Relaxed point defects in Cd4BeTe5 (I-4)

Each is one defect in a periodic cell, named by the atoms that it adds and removes. Nearby atoms may have rearranged, and its site needn't be the most stable one. Unless it was free, the lattice is the bulk crystal's, which may come from another functional.

Ag in place of one Cd atom (AgBe10Cd39Te50, charge -1), relaxed in r2SCAN+rVV10:
100
Lattice="-9.9766 9.9766 6.3624 4.9883 14.965 3.1812 -9.9766 0 -12.7248" pbc="T T T"
Te -9.947 4.924 -11.085
Cd -10.976 7.025 -9.584
Ag -8.934 2.874 -9.52
Cd -7.078 8.939 -9.538
Te -6.842 4.114 -8.194
Te -13.132 5.854 -8.143
Te -6.817 14.099 -8.145
Te -4.995 9.977 -7.955
Te -9.115 8.144 -7.759
Te -10.851 11.806 -7.762
Cd -6.031 2.128 -6.416
Cd -7.873 5.976 -6.398
Cd -13.947 7.887 -6.374
Cd -3.97 7.892 -6.369
Be -19.939 9.973 -6.358
Be -9.978 9.973 -6.366
Cd -6.004 12.07 -6.366
Be -9.969 19.947 -6.359
Cd -16.046 12.033 -6.334
Cd -12.072 13.936 -6.35
Cd -7.847 16.012 -6.322
Te -11.808 9.107 -4.965
Te -18.177 10.877 -4.95
Te -8.15 10.85 -4.969
Te -11.803 19.078 -4.965
Te -9.974 4.991 -4.788
Te -9.977 14.965 -4.787
Te -4.126 3.158 -4.585
Te -5.864 6.814 -4.581
Te -14.112 13.14 -4.582
Te -4.113 13.15 -4.582
Te -15.844 16.785 -4.584
Te -5.81 16.792 -4.593
Cd -2.902 1.037 -3.172
Be -4.986 4.988 -3.185
Cd -10.996 7.061 -3.198
Cd -7.068 8.952 -3.185
Cd -12.904 11.002 -3.181
Cd -2.915 11.008 -3.188
Cd -8.958 12.892 -3.19
Be -14.977 14.962 -3.161
Be -5.006 14.978 -3.186
Cd -10.986 17.044 -3.184
Cd -7.048 18.878 -3.212
Cd -12.883 20.976 -3.175
Te -6.812 4.114 -1.784
Te -3.164 5.853 -1.784
Te -6.818 14.083 -1.776
Te -13.13 15.842 -1.788
Te -3.159 15.84 -1.797
Te -14.982 9.975 -1.598
Te -4.99 9.974 -1.592
Te -0.873 1.829 -1.39
Te -9.108 8.152 -1.403
Te -10.854 11.8 -1.404
Te -0.873 11.803 -1.404
Te -9.098 18.138 -1.4
Te -10.852 21.783 -1.394
Cd -2.04 4 0.035
Cd -7.891 6.013 0.002
Cd -3.956 7.892 -0.005
Be -9.981 9.976 0
Be -0.002 9.975 -0.003
Cd -6.014 12.055 0.001
Cd -12.068 13.942 0
Cd -2.086 13.951 -0.01
Cd -7.901 15.99 -0.004
Cd -3.966 17.875 -0.02
Be -9.98 19.954 -0.002
Cd -12.083 23.963 -0.042
Te -11.808 9.107 1.399
Te -1.822 9.106 1.401
Te -8.157 10.846 1.403
Te 1.825 10.846 1.398
Te -11.804 19.08 1.398
Te -8.151 20.827 1.396
Te -9.979 14.959 1.586
Te -0.002 14.961 1.584
Te -5.855 6.813 1.783
Te -4.114 13.14 1.784
Te -5.857 16.788 1.776
Cd -7.067 8.953 3.19
Cd -2.909 10.992 3.184
Cd -8.954 12.887 3.192
Cd 1.029 12.887 3.182
Be -4.992 14.963 3.187
Cd -11 17.042 3.181
Cd -1.01 17.047 3.182
Cd -7.075 18.926 3.177
Cd -8.963 22.871 3.168
Te -6.811 14.094 4.59
Te -3.158 15.838 4.577
Te -4.988 9.982 4.773
Te -4.989 19.948 4.761
Te -9.101 18.128 4.962
Te 0.881 18.123 4.964
Cd -7.946 15.96 6.395
Cd -3.973 17.868 6.365
Cd -6.012 22.029 6.354
Te -4.121 23.105 8.137

Ag in place of one Cd atom (AgBe10Cd39Te50, charge +1), relaxed in r2SCAN+rVV10:
100
Lattice="-9.9766 9.9766 6.3624 4.9883 14.965 3.1812 -9.9766 0 -12.7248" pbc="T T T"
Te -9.918 4.908 -11.129
Cd -10.962 7.007 -9.59
Cd -7.071 8.94 -9.558
Ag -8.915 2.888 -9.54
Te -6.842 4.1 -8.181
Te -13.123 5.834 -8.172
Te -6.818 14.087 -8.148
Te -4.988 9.959 -7.971
Te -9.103 8.131 -7.78
Te -10.846 11.791 -7.773
Cd -6.023 2.084 -6.405
Cd -7.883 5.985 -6.389
Cd -13.929 7.878 -6.387
Cd -3.962 7.887 -6.381
Be -9.977 9.959 -6.378
Cd -16.015 12.05 -6.363
Cd -6.004 12.046 -6.378
Cd -12.052 13.931 -6.374
Cd -7.861 15.996 -6.35
Te -11.796 9.085 -4.974
Te -8.146 10.836 -4.986
Te -18.167 10.88 -4.973
Te -11.806 19.074 -4.964
Te -9.966 4.957 -4.803
Te -9.964 14.956 -4.786
Te -4.116 3.159 -4.609
Te -5.85 6.803 -4.594
Te -14.093 13.132 -4.592
Te -4.104 13.132 -4.596
Te -15.84 16.787 -4.604
Te -5.778 16.77 -4.623
Cd -2.918 1.013 -3.204
Be -4.992 4.972 -3.195
Cd -10.993 7.046 -3.204
Cd -7.068 8.944 -3.199
Cd -12.881 10.986 -3.193
Cd -2.905 10.99 -3.199
Cd -8.941 12.874 -3.199
Be -4.992 14.949 -3.194
Be -14.988 14.956 -3.201
Cd -10.998 17.033 -3.196
Cd -7.039 18.869 -3.235
Cd -12.891 20.971 -3.191
Te -6.813 4.109 -1.786
Te -3.158 5.852 -1.801
Te -6.813 14.082 -1.786
Te -13.149 15.823 -1.801
Te -3.154 15.824 -1.807
Te -14.968 9.957 -1.62
Te -4.979 9.957 -1.612
Te -0.875 1.823 -1.427
Te -9.1 8.14 -1.419
Te -10.835 11.795 -1.42
Te -0.864 11.785 -1.415
Te -9.09 18.135 -1.425
Te -10.844 21.785 -1.424
Cd -2.055 3.968 -0.001
Cd -7.896 6.006 -0.005
Cd -3.961 7.885 -0.017
Be -9.98 9.964 -0.018
Be 0 9.96 -0.012
Cd -6.007 12.046 -0.023
Cd -12.055 13.929 -0.023
Cd -2.077 13.929 -0.022
Cd -7.892 15.982 -0.019
Cd -3.956 17.855 -0.018
Be -9.983 19.953 -0.018
Cd -12.081 23.947 -0.043
Te -11.802 9.093 1.385
Te -1.817 9.075 1.393
Te -8.15 10.841 1.375
Te 1.83 10.838 1.382
Te -11.796 19.065 1.387
Te -8.148 20.813 1.38
Te 0.004 14.949 1.576
Te -9.973 14.952 1.563
Te -5.851 6.81 1.773
Te -4.104 13.126 1.767
Te -5.851 16.784 1.766
Cd -7.075 8.947 3.163
Cd -2.908 10.98 3.174
Cd -8.949 12.879 3.158
Cd 1.023 12.871 3.166
Be -4.987 14.952 3.163
Be 4.971 14.967 3.168
Cd -10.99 17.033 3.163
Cd -1.018 17.035 3.167
Cd -7.069 18.919 3.168
Cd -8.956 22.854 3.161
Te -6.81 14.086 4.568
Te -3.161 15.828 4.568
Te -5.003 9.958 4.767
Te -4.985 19.941 4.758
Te -9.098 18.12 4.945
Te 0.888 18.124 4.954
Cd -3.967 17.865 6.349
Cd -6.01 22.028 6.348
Cd -7.922 15.971 6.357
Be -0.007 19.941 6.354
Te -4.109 23.121 8.138

Ag in place of one Cd atom (AgBe10Cd39Te50, atomic moments summing to 0.7 μB), relaxed in r2SCAN+rVV10:
100
Lattice="-9.9766 9.9766 6.3624 4.9883 14.965 3.1812 -9.9766 0 -12.7248" pbc="T T T"
Te -9.917 4.92 -11.124
Cd -10.96 7.014 -9.578
Cd -7.071 8.945 -9.554
Ag -8.923 2.894 -9.537
Te -6.861 4.12 -8.178
Te -13.127 5.847 -8.161
Te -6.819 14.093 -8.153
Te -4.992 9.969 -7.964
Te -9.104 8.139 -7.772
Te -10.846 11.797 -7.768
Cd -6.033 2.107 -6.407
Cd -7.877 5.993 -6.38
Cd -13.936 7.886 -6.381
Cd -3.968 7.889 -6.377
Be -9.975 9.966 -6.372
Cd -6.007 12.059 -6.374
Cd -12.059 13.937 -6.365
Cd -16.03 12.058 -6.348
Cd -7.852 16.001 -6.344
Te -11.801 9.096 -4.971
Te -8.149 10.846 -4.979
Te -18.197 10.89 -4.969
Te -11.805 19.079 -4.967
Te -9.971 4.979 -4.793
Te -9.968 14.965 -4.785
Te -4.126 3.161 -4.603
Te -5.852 6.812 -4.583
Te -14.105 13.141 -4.583
Te -4.111 13.14 -4.59
Te -15.841 16.79 -4.6
Te -5.786 16.775 -4.615
Cd -2.915 1.023 -3.197
Be -4.984 4.981 -3.189
Cd -10.994 7.057 -3.197
Cd -7.068 8.948 -3.194
Cd -12.887 10.996 -3.188
Cd -2.908 10.997 -3.196
Cd -8.946 12.883 -3.194
Be -14.993 14.964 -3.187
Be -4.991 14.959 -3.187
Cd -11.001 17.04 -3.19
Cd -7.034 18.879 -3.225
Cd -12.891 20.975 -3.188
Te -6.812 4.116 -1.789
Te -3.158 5.858 -1.789
Te -6.816 14.087 -1.786
Te -13.151 15.83 -1.798
Te -3.157 15.835 -1.801
Te -14.978 9.974 -1.613
Te -4.986 9.969 -1.606
Te -0.881 1.825 -1.416
Te -9.103 8.148 -1.413
Te -10.841 11.8 -1.413
Te -0.869 11.791 -1.409
Te -9.096 18.138 -1.423
Te -10.852 21.79 -1.411
Cd -2.046 3.976 0.012
Cd -7.895 6.01 -0.004
Cd -3.965 7.891 -0.014
Be -9.977 9.971 -0.011
Be 0.002 9.966 -0.007
Cd -6.011 12.055 -0.017
Cd -12.063 13.936 -0.016
Cd -2.079 13.94 -0.017
Cd -7.894 15.987 -0.015
Cd -3.96 17.867 -0.018
Be -9.98 19.955 -0.013
Cd -12.089 23.96 -0.038
Te -11.805 9.102 1.386
Te -1.816 9.077 1.396
Te 1.827 10.847 1.387
Te -8.154 10.85 1.385
Te -11.802 19.071 1.385
Te -8.154 20.824 1.387
Te -9.979 14.958 1.567
Te 0 14.959 1.579
Te -5.854 6.812 1.78
Te -4.111 13.131 1.771
Te -5.853 16.785 1.77
Cd -7.077 8.952 3.169
Cd -2.909 10.986 3.177
Cd -8.957 12.884 3.168
Cd 1.025 12.881 3.169
Be -4.986 14.957 3.172
Cd -10.996 17.04 3.167
Cd -1.016 17.046 3.173
Cd -7.07 18.925 3.171
Cd -8.96 22.865 3.164
Te -6.814 14.09 4.57
Te -3.162 15.836 4.572
Te -5.008 9.974 4.775
Te -4.988 19.949 4.759
Te -9.103 18.125 4.948
Te 0.885 18.125 4.957
Cd -6.012 22.033 6.349
Cd -7.92 15.977 6.36
Cd -3.969 17.872 6.352
Be 0.001 19.944 6.357
Te -4.115 23.111 8.13
Be -5 24.936 9.523
